Relaxed point defects in Mo5C2 (C2/c)

Each is one defect in a periodic cell, named by the atoms that it adds and removes. Nearby atoms may have rearranged, and its site needn't be the most stable one. Unless it was free, the lattice is the bulk crystal's, which may come from another functional.

One interstitial C atom (C21Mo50), relaxed in r2SCAN with the lattice free:
71
Lattice="-7.9229 2.5947 5.3872 6.5263 7.7947 -0.0078 -5.1225 7.7921 -5.3748" pbc="T T T"
Mo 0.041 13.474 -5.031
C -0.838 11.713 -4.287
Mo -5.456 8.199 -4.056
C -3.585 9.108 -3.821
Mo -1.677 9.952 -3.487
Mo -1.65 15.113 -3.515
C 0.287 9.096 -3.298
Mo -4.451 5.68 -3.064
Mo -4.466 10.864 -3.052
Mo -0.666 7.347 -2.355
Mo -7.15 9.901 -2.351
Mo -0.645 12.51 -2.331
Mo -3.487 8.262 -1.884
Mo 3.096 10.873 -1.883
Mo -3.437 13.455 -1.883
C -1.52 3.886 -1.585
C -8.042 11.682 -1.632
C -1.516 14.268 -1.59
C -1.617 9.067 -1.503
Mo 0.364 4.784 -1.377
Mo 0.34 9.933 -1.351
Mo -6.155 12.579 -1.37
Mo -6.167 7.379 -1.341
C -4.282 6.473 -1.122
C 2.258 9.082 -1.102
C -4.284 11.674 -1.117
C -4.275 16.865 -1.131
Mo -2.359 5.658 -0.821
Mo -8.893 8.254 -0.833
Mo 4.178 8.257 -0.825
Mo -2.361 10.879 -0.819
Mo -5.146 4.71 -0.38
Mo 1.381 7.292 -0.373
Mo -5.154 9.905 -0.355
Mo -5.141 15.105 -0.379
Mo -7.875 10.8 0.249
Mo -1.351 3.077 0.349
Mo -1.356 13.473 0.347
Mo -1.347 8.277 0.391
Mo 2.369 4.708 0.799
Mo -4.144 7.311 0.81
Mo -10.677 9.913 0.805
Mo 2.388 9.914 0.804
Mo -4.119 12.54 0.803
C -2.218 1.308 1.097
C -2.22 6.503 1.101
C -8.751 9.084 1.108
C -2.222 11.705 1.118
Mo -0.336 5.605 1.341
Mo -6.859 8.178 1.347
Mo -6.859 13.453 1.282
Mo -0.34 10.814 1.357
C -4.977 3.904 1.558
C 1.556 6.5 1.556
C -4.972 9.081 1.571
C -4.969 14.315 1.569
Mo -3.059 4.712 1.838
Mo -9.584 7.318 1.865
Mo -3.037 9.895 1.853
Mo -5.853 5.662 2.32
Mo 0.694 8.267 2.308
Mo -5.782 10.859 2.368
Mo -2.05 7.305 3.041
Mo -2.047 12.513 3.04
Mo -4.839 3.063 3.499
Mo -4.83 8.255 3.5
C -2.909 9.07 3.792
Mo -1.033 9.975 4.017
C -5.683 6.476 4.252
Mo -3.763 5.671 4.529
Mo -6.529 4.702 5.018
